Relaxed point defects in MgMoO4 (P2/c)

Each is one defect in a periodic cell, named by the atoms that it adds and removes. Nearby atoms may have rearranged, and its site needn't be the most stable one. Unless it was free, the lattice is the bulk crystal's, which may come from another functional.

Co in place of one Mg atom (CoMg15Mo16O64, charge +2, atomic moments summing to 1 μB), loosely relaxed in HSE06:
96
Lattice="9.3801 -5.7002 0.0075 -9.3801 -5.7002 -0.0075 0.0024 -5.7002 -9.7688" pbc="T T T"
O -3.328 -14.846 -9.517
O -3.364 -9.116 -9.487
O 1.339 -9.114 -9.478
O 1.173 -14.995 -9.313
O -3.511 -12.111 -9.271
O 1.13 -12.112 -9.27
O 5.848 -12.114 -9.279
O 1.099 -6.288 -9.237
Mo -2.271 -13.167 -8.627
Mg 4.689 -10.363 -8.557
Mo -2.315 -7.441 -8.556
Co 0.003 -16.152 -8.549
Mo 2.276 -13.167 -8.471
Mg -4.683 -10.363 -8.541
Mg 0.003 -10.332 -8.549
Mo 2.321 -7.442 -8.543
O -1.094 -6.287 -7.859
O -1.171 -14.993 -7.784
O -5.842 -12.114 -7.82
O -1.125 -12.112 -7.829
O 3.517 -12.112 -7.828
O -6.047 -9.147 -7.59
O -1.335 -9.114 -7.621
O 3.369 -9.117 -7.612
O 6.185 -8.029 -7.066
O -3.318 -7.905 -7.051
O 1.337 -7.906 -7.055
O 1.318 -13.584 -6.982
O 1.06 -4.897 -6.965
O 5.881 -10.708 -6.859
O -3.525 -10.7 -6.849
O 1.171 -10.652 -6.839
Mg -0.027 -12.372 -6.077
Mo -7.044 -9.615 -6.102
Mo -2.347 -9.62 -6.117
Mo 2.382 -9.613 -6.109
Mo 7.008 -9.635 -6.073
Mg -4.706 -6.76 -6.113
Mg 4.744 -6.773 -6.129
Mg -0.012 -6.687 -6.125
O -5.895 -10.723 -5.404
O -1.147 -10.679 -5.387
O 3.554 -10.711 -5.395
O -1.145 -4.985 -5.397
O -6.054 -7.987 -5.192
O -1.323 -7.934 -5.168
O 3.364 -7.942 -5.171
O 8.046 -7.954 -5.144
O -8.05 -9.17 -4.604
O -3.351 -9.177 -4.619
O 1.367 -9.152 -4.594
O 6.02 -9.24 -4.618
O 1.161 -12.097 -4.384
O 5.854 -6.453 -4.399
O -3.538 -6.443 -4.396
O 1.161 -6.375 -4.424
Mg 4.692 -10.468 -3.662
Mg -4.689 -10.417 -3.669
Mg 0.017 -10.364 -3.673
Mo -7.056 -7.489 -3.662
Mo -2.321 -7.49 -3.676
Mo 2.309 -7.472 -3.692
Mg -0.014 -4.663 -3.656
Mo 7.072 -7.471 -3.63
O -1.158 -12.076 -2.907
O 3.528 -6.455 -2.924
O -5.839 -6.444 -2.942
O -1.158 -6.397 -2.947
O -6.026 -9.178 -2.718
O -1.327 -9.17 -2.734
O 3.363 -9.242 -2.705
O -1.364 -3.452 -2.735
O 1.337 -7.954 -2.178
O 6.018 -7.941 -2.151
O 1.326 -2.234 -2.162
O -3.323 -7.986 -2.146
O 1.147 -10.684 -1.931
O -3.552 -5.01 -1.933
O 1.15 -4.978 -1.941
O 5.897 -5.022 -1.925
Mo 2.376 -9.635 -1.25
Mg 0.029 -6.672 -1.252
Mo -2.332 -9.614 -1.235
Mg -4.671 -6.76 -1.224
Mg 4.639 -6.773 -1.193
Mo -2.379 -3.912 -1.22
Mo 2.35 -3.919 -1.212
Mg 0.015 -0.986 -1.204
O -5.879 -5.008 -0.469
O -1.169 -4.952 -0.489
O 3.527 -5 -0.479
O -1.057 -10.598 -0.364
O 3.196 -8.03 -0.257
O -1.315 -7.885 -0.348
O -1.333 -2.206 -0.275
O 3.322 -2.205 -0.278

Co in place of one Mg atom (CoMg15Mo16O64, charge +1, atomic moments summing to 3.9 μB), loosely relaxed in HSE06:
96
Lattice="9.3801 -5.7002 0.0075 -9.3801 -5.7002 -0.0075 0.0024 -5.7002 -9.7688" pbc="T T T"
O -3.342 -14.85 -9.501
O -3.359 -9.147 -9.494
O 1.343 -9.144 -9.479
O 1.272 -14.941 -9.421
O -3.526 -12.101 -9.277
O 1.147 -12.123 -9.279
O 5.844 -12.111 -9.278
O 1.138 -6.363 -9.251
Mo -2.323 -13.172 -8.588
Mg 4.692 -10.379 -8.555
Mo -2.334 -7.464 -8.555
Co 0.003 -16.022 -8.549
Mo 2.327 -13.172 -8.511
Mg -4.687 -10.379 -8.543
Mg 0.002 -10.369 -8.549
Mo 2.339 -7.465 -8.544
O -5.838 -12.112 -7.821
O -1.142 -12.124 -7.821
O 3.532 -12.102 -7.823
O -1.133 -6.365 -7.846
O -1.267 -14.943 -7.678
O -6.033 -9.15 -7.605
O -1.338 -9.145 -7.619
O 3.364 -9.147 -7.604
O 1.337 -13.61 -7.019
O 6.096 -7.987 -7.047
O -3.337 -7.93 -7.049
O 1.344 -7.925 -7.045
O 1.124 -4.932 -6.875
O -3.529 -10.701 -6.843
O 1.162 -10.675 -6.837
O 5.857 -10.704 -6.841
Mg -0.01 -12.392 -6.093
Mo -7.021 -9.61 -6.096
Mo -2.345 -9.624 -6.115
Mo 2.364 -9.621 -6.105
Mo 7.009 -9.632 -6.081
Mg -4.694 -6.737 -6.11
Mg -0.003 -6.698 -6.124
Mg 4.716 -6.742 -6.114
O -5.856 -10.708 -5.387
O -1.149 -10.685 -5.38
O 3.545 -10.703 -5.38
O -1.157 -4.988 -5.387
O -6.037 -7.958 -5.18
O -1.332 -7.933 -5.172
O 3.357 -7.942 -5.168
O 8.041 -7.948 -5.157
O -8.039 -9.164 -4.6
O -3.349 -9.167 -4.613
O 1.355 -9.157 -4.593
O 6.021 -9.198 -4.607
O 1.156 -12.103 -4.389
O -3.535 -6.423 -4.399
O 1.157 -6.389 -4.411
O 5.853 -6.432 -4.393
Mg -4.689 -10.402 -3.669
Mg 0.009 -10.375 -3.667
Mg 4.691 -10.431 -3.661
Mo -7.046 -7.48 -3.662
Mo -2.331 -7.481 -3.675
Mo 2.325 -7.473 -3.681
Mg -0.006 -4.675 -3.662
Mo 7.058 -7.472 -3.642
O -1.154 -12.09 -2.919
O -5.841 -6.423 -2.939
O -1.154 -6.403 -2.942
O 3.53 -6.433 -2.931
O -6.029 -9.167 -2.724
O -1.338 -9.164 -2.737
O 3.361 -9.198 -2.715
O -1.353 -3.457 -2.737
O -3.34 -7.957 -2.157
O 1.342 -7.947 -2.166
O 6.026 -7.942 -2.155
O 1.335 -2.233 -2.158
O 1.159 -10.688 -1.941
O -3.543 -5.002 -1.948
O 1.152 -4.984 -1.948
O 5.858 -5.008 -1.941
Mo -2.355 -9.61 -1.242
Mo 2.374 -9.633 -1.241
Mg -4.684 -6.736 -1.228
Mg 0.013 -6.692 -1.237
Mg 4.667 -6.742 -1.208
Mo -2.361 -3.921 -1.224
Mo 2.348 -3.923 -1.213
Mg 0.007 -0.998 -1.205
O -1.122 -10.632 -0.454
O -5.855 -5.004 -0.487
O -1.16 -4.975 -0.491
O 3.531 -5.001 -0.485
O 3.287 -7.987 -0.276
O -1.334 -7.909 -0.311
O -1.34 -2.224 -0.285
O 3.34 -2.229 -0.281

Co in place of one Mg atom (CoMg15Mo16O64, atomic moments summing to 2.9 μB), loosely relaxed in HSE06:
96
Lattice="9.3801 -5.7002 0.0075 -9.3801 -5.7002 -0.0075 0.0024 -5.7002 -9.7688" pbc="T T T"
O -3.351 -14.858 -9.493
O 1.335 -14.859 -9.473
O -3.352 -9.159 -9.492
O 1.344 -9.162 -9.482
O -3.533 -12.108 -9.28
O 1.155 -12.107 -9.28
O 5.848 -12.111 -9.276
O 1.159 -6.418 -9.291
Mo -2.335 -13.176 -8.558
Mg -4.689 -10.383 -8.552
Mo -2.344 -7.483 -8.552
Co 0.002 -16.121 -8.548
Mo 2.339 -13.176 -8.541
Mg 0.003 -10.378 -8.549
Mg 4.694 -10.383 -8.547
Mo 2.349 -7.484 -8.547
O -5.842 -12.112 -7.824
O -1.149 -12.107 -7.819
O 3.538 -12.109 -7.82
O -1.153 -6.419 -7.809
O -1.331 -14.86 -7.626
O -6.023 -9.159 -7.613
O -1.339 -9.163 -7.615
O 3.357 -9.16 -7.606
O 1.345 -13.627 -7.035
O -3.352 -7.944 -7.047
O 1.341 -7.936 -7.044
O 6.04 -7.946 -7.04
O -3.533 -10.695 -6.842
O 1.158 -10.685 -6.836
O 5.851 -10.696 -6.836
O 1.163 -4.984 -6.82
Mg 0 -12.41 -6.104
Mo -7.023 -9.616 -6.106
Mo -2.347 -9.623 -6.109
Mo 2.35 -9.621 -6.101
Mo 7.037 -9.623 -6.108
Mg -4.689 -6.721 -6.112
Mg 0.003 -6.712 -6.104
Mg 4.694 -6.726 -6.105
O -5.841 -10.695 -5.378
O -1.153 -10.689 -5.377
O 3.538 -10.694 -5.373
O -1.149 -4.986 -5.381
O -6.025 -7.939 -5.171
O -1.336 -7.937 -5.171
O 3.355 -7.943 -5.165
O 8.047 -7.939 -5.163
O -8.035 -9.156 -4.6
O -3.353 -9.162 -4.61
O 1.341 -9.16 -4.599
O 6.032 -9.164 -4.603
O 1.157 -12.103 -4.394
O -3.533 -6.41 -4.401
O 1.159 -6.408 -4.394
O 5.846 -6.413 -4.394
Mg -4.688 -10.386 -3.668
Mg 0 -10.376 -3.663
Mg 4.691 -10.381 -3.661
Mo -7.039 -7.475 -3.668
Mo -2.339 -7.476 -3.67
Mo 2.344 -7.481 -3.66
Mo 7.039 -7.48 -3.662
Mg 0.003 -4.676 -3.666
O -1.156 -12.109 -2.937
O -5.844 -6.411 -2.938
O -1.153 -6.403 -2.937
O 3.537 -6.413 -2.929
O -6.025 -9.162 -2.727
O -1.342 -9.156 -2.737
O 3.351 -9.164 -2.719
O -1.338 -3.461 -2.73
O -3.352 -7.938 -2.167
O 1.336 -7.938 -2.159
O 6.028 -7.943 -2.158
O 1.339 -2.237 -2.159
O -3.536 -4.993 -1.955
O 1.155 -4.988 -1.951
O 5.843 -4.994 -1.951
O 1.151 -10.686 -1.948
Mo -2.354 -9.616 -1.231
Mo 2.346 -9.623 -1.214
Mg -4.689 -6.721 -1.225
Mg 0.003 -6.71 -1.225
Mg 4.689 -6.727 -1.217
Mo -2.347 -3.92 -1.227
Mo 2.35 -3.922 -1.219
Mg 0 -1.012 -1.225
O -1.159 -10.684 -0.509
O -5.849 -4.997 -0.492
O -1.156 -4.985 -0.492
O 3.535 -4.996 -0.487
O -1.343 -7.926 -0.295
O 3.343 -7.946 -0.282
O -1.338 -2.236 -0.286
O 3.355 -2.244 -0.283
